Relaxed structures: Pm-3m TbZn(110) on P63/mmc LiNbO2(0001)

4 cells of TbZn(110) on 10 of LiNbO2(0001), with [1-10] along [01-10]; the film is strained by +2.1% and +0.0% in the plane and −0.8% along its normal. The learned potential PET-MAD placed the film on the substrate, for up to three pairs of terminations. DFT then relaxed up to 6 Å on each side of the interface, with the rest of the substrate held and the rest of the film rigid, and the same atoms of each slab alone.

The interface (40 Li, 40 Nb, 80 O, 20 Tb and 20 Zn atoms), relaxed in r2SCAN+rVV10:
200
Lattice="-4.3442 -2.5081 0 7.2404 -12.5407 0 0 0 44.8" pbc="T T F"
Li 1.492 -12.518 6.568
Li 0.044 -10.01 6.568
Li -1.404 -7.502 6.568
Li -2.852 -4.994 6.568
Li -4.3 -2.486 6.568
O 5.822 -11.689 7.402
O 4.374 -9.181 7.402
O 2.926 -6.673 7.402
O 1.478 -4.165 7.402
O 0.03 -1.656 7.402
O 2.877 -11.717 7.475
O 1.429 -9.209 7.475
O -0.019 -6.701 7.475
O -1.467 -4.193 7.475
O -2.915 -1.685 7.475
Nb 4.334 -10.875 8.726
Nb 2.886 -8.367 8.726
Nb 1.438 -5.859 8.726
Nb -0.01 -3.351 8.726
Nb -1.458 -0.843 8.726
Nb 2.909 -13.372 8.788
Nb 1.461 -10.864 8.788
Nb 0.013 -8.356 8.788
Nb -1.435 -5.847 8.788
Nb -2.883 -3.339 8.788
O 2.913 -11.696 10.1
O 5.781 -11.711 10.065
O 1.465 -9.188 10.1
O 4.333 -9.203 10.065
O 0.017 -6.68 10.1
O 2.885 -6.695 10.065
O -1.431 -4.172 10.1
O 1.437 -4.187 10.065
O -2.88 -1.664 10.1
O -0.012 -1.679 10.065
Li 4.357 -12.536 11.332
Li 2.909 -10.027 11.332
Li 5.793 -10.038 11.339
Li 1.461 -7.519 11.332
Li 4.345 -7.53 11.339
Li 0.013 -5.011 11.332
Li 2.896 -5.022 11.339
Li -1.435 -2.503 11.332
Li 1.448 -2.514 11.339
Li 0 -0.006 11.339
O 2.896 -13.377 12.603
O 1.448 -10.869 12.603
O 4.344 -10.869 12.603
O 0 -8.361 12.603
O 2.896 -8.361 12.603
O -1.448 -5.852 12.603
O 1.448 -5.852 12.603
O -2.896 -3.344 12.603
O 0 -3.344 12.603
O -1.448 -0.836 12.603
Nb 2.896 -11.705 13.927
Nb 5.792 -11.705 13.927
Nb 1.448 -9.197 13.927
Nb 4.344 -9.197 13.927
Nb 0 -6.688 13.927
Nb 2.896 -6.688 13.927
Nb -1.448 -4.18 13.927
Nb 1.448 -4.18 13.927
Nb -2.896 -1.672 13.927
Nb 0 -1.672 13.927
O 2.896 -13.377 15.25
O 1.448 -10.869 15.25
O 4.344 -10.869 15.25
O 0 -8.361 15.25
O 2.896 -8.361 15.25
O -1.448 -5.852 15.25
O 1.448 -5.852 15.25
O -2.896 -3.344 15.25
O 0 -3.344 15.25
O -1.448 -0.836 15.25
Li 4.344 -12.541 16.518
Li 2.896 -10.033 16.518
Li 5.792 -10.033 16.518
Li 1.448 -7.524 16.518
Li 4.344 -7.524 16.518
Li 0 -5.016 16.518
Li 2.896 -5.016 16.518
Li -1.448 -2.508 16.518
Li 1.448 -2.508 16.518
Li 0 0 16.518
O 2.896 -11.705 17.786
O 5.792 -11.705 17.786
O 1.448 -9.197 17.786
O 4.344 -9.197 17.786
O 0 -6.688 17.786
O 2.896 -6.688 17.786
O -1.448 -4.18 17.786
O 1.448 -4.18 17.786
O -2.896 -1.672 17.786
O 0 -1.672 17.786
Nb 2.896 -13.377 19.11
Nb 1.448 -10.869 19.11
Nb 4.344 -10.869 19.11
Nb 0 -8.361 19.11
Nb 2.896 -8.361 19.11
Nb -1.448 -5.852 19.11
Nb 1.448 -5.852 19.11
Nb -2.896 -3.344 19.11
Nb 0 -3.344 19.11
Nb -1.448 -0.836 19.11
O 2.896 -11.705 20.433
O 5.792 -11.705 20.433
O 1.448 -9.197 20.433
O 4.344 -9.197 20.433
O 0 -6.688 20.433
O 2.896 -6.688 20.433
O -1.448 -4.18 20.433
O 1.448 -4.18 20.433
O -2.896 -1.672 20.433
O 0 -1.672 20.433
Li 4.348 -12.545 21.697
Li 2.903 -10.033 21.692
Li 5.789 -10.038 21.691
Li 1.452 -7.518 21.692
Li 4.342 -7.525 21.691
Li -0.003 -5.01 21.696
Li 2.89 -5.015 21.691
Li -1.449 -2.507 21.7
Li 1.438 -2.51 21.694
Li -0.008 -0.006 21.695
O 2.884 -13.379 22.975
O 5.783 -13.38 22.972
O 1.446 -10.864 22.97
O 4.343 -10.865 22.974
O 0.002 -8.36 22.97
O 2.904 -8.353 22.98
O -1.456 -5.859 22.975
O 1.451 -5.852 22.976
O -2.912 -3.352 22.979
O -0.008 -3.348 22.972
Nb 4.323 -14.223 24.299
Nb 2.885 -11.706 24.291
Nb 5.792 -11.709 24.299
Nb 1.449 -9.194 24.29
Nb 4.357 -9.193 24.301
Nb -0.006 -6.693 24.293
Nb 2.906 -6.676 24.302
Nb -1.468 -4.19 24.298
Nb 1.444 -4.175 24.299
Nb -0.008 -1.674 24.302
O 2.866 -13.347 25.646
O 4.356 -10.886 25.611
O 1.427 -10.841 25.633
O 0.01 -8.385 25.635
O -1.438 -5.893 25.645
O 1.443 -5.826 25.621
O -2.906 -3.351 25.649
O -0.027 -3.348 25.587
O -1.468 -0.854 25.586
O 2.926 -8.345 25.658
Li 2.917 -10.083 26.545
Li 1.423 -7.486 26.541
Li 4.355 -12.596 26.6
Li -0.052 -4.972 26.592
Li -1.454 -2.505 26.638
Tb 4.318 -7.577 27.797
Tb 2.591 -4.493 28.023
Tb 1.807 -13.136 28.085
Tb -3.548 -3.776 28.283
Zn 4.949 -13.538 28.834
Zn -0.523 -4.059 28.836
Zn 3.139 -10.413 28.859
Zn 1.28 -7.204 28.86
Zn 5.227 -9.084 30.522
Zn 3.468 -6.039 30.509
Zn 7.042 -12.228 30.614
Zn 1.669 -2.921 30.6
Tb 2.182 -8.821 31.038
Tb 4 -11.969 31.07
Tb 0.363 -5.672 31.064
Tb -1.437 -2.549 31.101
Zn 4.898 -13.522 33.455
Tb 6.165 -10.701 33.455
Zn 3.088 -10.387 33.455
Tb 4.355 -7.565 33.455
Zn 1.278 -7.252 33.455
Tb 2.545 -4.43 33.455
Zn -0.532 -4.117 33.455
Tb 0.735 -1.295 33.455
Tb 3.992 -11.956 35.928
Tb 2.182 -8.82 35.928
Tb 0.371 -5.685 35.928
Tb -1.438 -2.55 35.928
Zn 7.074 -12.267 35.987
Zn 5.264 -9.132 35.987
Zn 3.454 -5.997 35.987
Zn 1.644 -2.861 35.987
Zn 4.897 -13.522 38.338
Zn 3.087 -10.387 38.338
Zn 1.277 -7.252 38.338
Zn -0.533 -4.116 38.338
Tb 6.166 -10.703 38.413
Tb 4.356 -7.568 38.413
Tb 2.546 -4.433 38.413
Tb 0.736 -1.298 38.413

The strained slab of Pm-3m TbZn(110) alone (20 Tb and 20 Zn atoms), relaxed in r2SCAN+rVV10:
40
Lattice="-4.3442 -2.5081 0 7.2404 -12.5407 0 0 0 23.04" pbc="T T F"
Tb 6.148 -10.706 6.611
Tb 4.338 -7.57 6.61
Tb 2.527 -4.435 6.611
Tb 0.717 -1.3 6.61
Zn 4.88 -13.527 6.659
Zn 3.071 -10.394 6.658
Zn 1.259 -7.256 6.658
Zn -0.549 -4.124 6.659
Zn 7.054 -12.273 9.001
Zn 5.244 -9.137 9
Zn 3.434 -6.002 9.001
Zn 1.624 -2.866 9.001
Tb 3.976 -11.959 9.062
Tb 2.166 -8.824 9.059
Tb 0.356 -5.689 9.061
Tb -1.455 -2.553 9.06
Zn 4.879 -13.528 11.524
Tb 6.147 -10.706 11.524
Zn 3.069 -10.393 11.524
Tb 4.337 -7.571 11.524
Zn 1.259 -7.258 11.524
Tb 2.526 -4.436 11.524
Zn -0.551 -4.122 11.524
Tb 0.716 -1.301 11.524
Tb 3.973 -11.961 13.998
Tb 2.163 -8.826 13.998
Tb 0.353 -5.691 13.998
Tb -1.457 -2.556 13.998
Zn 7.056 -12.273 14.056
Zn 5.246 -9.137 14.056
Zn 3.436 -6.002 14.056
Zn 1.626 -2.867 14.056
Zn 4.878 -13.527 16.407
Zn 3.068 -10.392 16.407
Zn 1.258 -7.257 16.407
Zn -0.552 -4.122 16.407
Tb 6.148 -10.709 16.483
Tb 4.338 -7.574 16.483
Tb 2.528 -4.438 16.483
Tb 0.718 -1.303 16.483
